Relaxed surfaces of OsAs2 (Pnnm)

Miller indices refer to the conventional cell with roughly a = 5.4 Å, b = 6.2 Å, c = 3.0 Å. A slab's termination, or an adsorbate's site, needn't be the most stable one. Unless it was free, the lattice is the bulk crystal's, which may come from another functional.

A (101) slab (20 As and 10 Os atoms), relaxed in r2SCAN+rVV10:
30
Lattice="6.1938 0 0 0 6.1998 0 0 0 25.8509" pbc="T T F"
As 3.946 2.239 7.256
As 5.345 5.339 7.256
Os 6.105 1.37 7.747
Os 3.186 4.47 7.747
As 2.238 0.527 7.944
As 0.858 3.627 7.944
As 5.349 0.661 9.872
As 3.942 3.761 9.872
Os 0.02 2.971 10.287
Os 3.077 6.071 10.287
As 2.268 2.135 10.721
As 0.829 5.235 10.721
As 5.373 2.149 12.476
As 3.918 5.249 12.476
Os 3.097 1.337 12.925
Os 0 4.437 12.925
As 0.821 0.524 13.375
As 2.276 3.624 13.375
As 3.926 0.538 15.13
As 5.364 3.638 15.13
Os 3.117 2.802 15.564
Os 6.174 5.902 15.564
As 0.845 2.013 15.979
As 2.252 5.112 15.979
As 3.955 2.146 17.907
As 5.335 5.246 17.907
Os 0.089 1.304 18.104
Os 3.008 4.404 18.104
As 2.248 0.434 18.595
As 0.849 3.534 18.595

A (110) slab (16 As and 8 Os atoms), relaxed in r2SCAN+rVV10:
24
Lattice="3.028 0 0 0 8.2238 0 0 0 30.3773" pbc="T T F"
As 0 6.05 7.652
As 1.514 1.753 8.324
Os 0 3.603 9.085
Os 1.514 7.595 9.054
As 1.514 5.305 10.005
As 0 8.175 10.917
As 0 2.447 11.234
As 1.514 5.315 12.441
Os 1.514 2.998 13.145
Os 0 7.116 13.153
As 1.514 0.688 13.944
As 0 3.542 15.027
As 0 6.029 15.35
As 1.514 0.659 16.434
Os 0 2.455 17.224
Os 1.514 6.573 17.233
As 1.514 4.256 17.936
As 0 7.124 19.144
As 0 1.396 19.461
As 1.514 4.266 20.373
Os 1.514 1.976 21.323
Os 0 5.968 21.292
As 1.514 7.818 22.053
As 0 3.521 22.726

A (010) slab (12 As and 6 Os atoms), relaxed in r2SCAN+rVV10:
18
Lattice="3.028 0 0 0 5.41 0 0 0 31.5207" pbc="T T F"
As 1.514 1.755 7.106
Os 0 0.066 8.143
As 1.514 3.625 8.814
As 0 0.921 10.3
Os 1.514 2.701 11.118
As 0 4.464 11.947
As 1.514 1.78 13.387
Os 0 5.408 14.209
As 1.514 3.625 15.043
As 0 0.92 16.478
Os 1.514 2.703 17.312
As 0 4.485 18.133
As 1.514 1.759 19.574
Os 0 5.406 20.403
As 1.514 3.626 21.221
As 0 0.92 22.707
Os 1.514 2.771 23.378
As 0 4.46 24.415

A (001) slab (40 As and 20 Os atoms), relaxed in r2SCAN+rVV10:
60
Lattice="6.1938 0 0 0 10.82 0 0 0 29.5201" pbc="T T F"
As 0.867 7.196 7.196
As 5.327 9.034 7.196
Os 3.097 8.115 7.272
As 3.94 6.354 8.605
As 2.254 9.876 8.605
As 3.99 0.896 8.812
As 2.204 4.514 8.812
Os 0.08 5.538 8.8
Os 6.114 10.692 8.8
As 0.81 1.761 10.09
As 5.383 3.649 10.09
Os 3.097 2.705 10.178
As 0.843 7.211 10.277
Os 3.097 8.115 10.257
As 5.351 9.019 10.277
Os 0.024 0.013 11.747
As 3.956 0.929 11.739
As 2.238 4.481 11.739
Os 6.17 5.397 11.747
As 3.906 6.325 11.734
As 2.287 9.905 11.734
As 0.826 1.787 13.226
Os 3.097 2.705 13.218
As 5.367 3.623 13.226
As 0.822 7.188 13.257
Os 3.097 8.115 13.259
As 5.371 9.042 13.257
Os 0 0 14.76
As 3.927 0.926 14.762
As 2.267 4.484 14.762
Os 0 5.41 14.76
As 3.927 6.336 14.758
As 2.267 9.894 14.758
As 0.822 1.778 16.263
Os 3.097 2.705 16.261
As 5.371 3.632 16.263
As 0.826 7.197 16.294
Os 3.097 8.115 16.302
As 5.367 9.033 16.294
As 3.906 0.915 17.786
As 2.287 4.495 17.786
Os 0.024 5.423 17.774
As 3.956 6.339 17.781
As 2.238 9.891 17.781
Os 6.17 10.807 17.774
As 0.843 1.801 19.243
As 5.351 3.609 19.243
Os 3.097 2.705 19.263
Os 3.097 8.115 19.342
As 0.81 7.171 19.43
As 5.383 9.059 19.43
Os 0.08 0.128 20.72
Os 6.114 5.282 20.72
As 3.99 6.306 20.708
As 2.204 9.924 20.708
As 3.94 0.944 20.915
As 2.254 4.466 20.915
Os 3.097 2.705 22.248
As 0.867 1.786 22.324
As 5.327 3.624 22.324
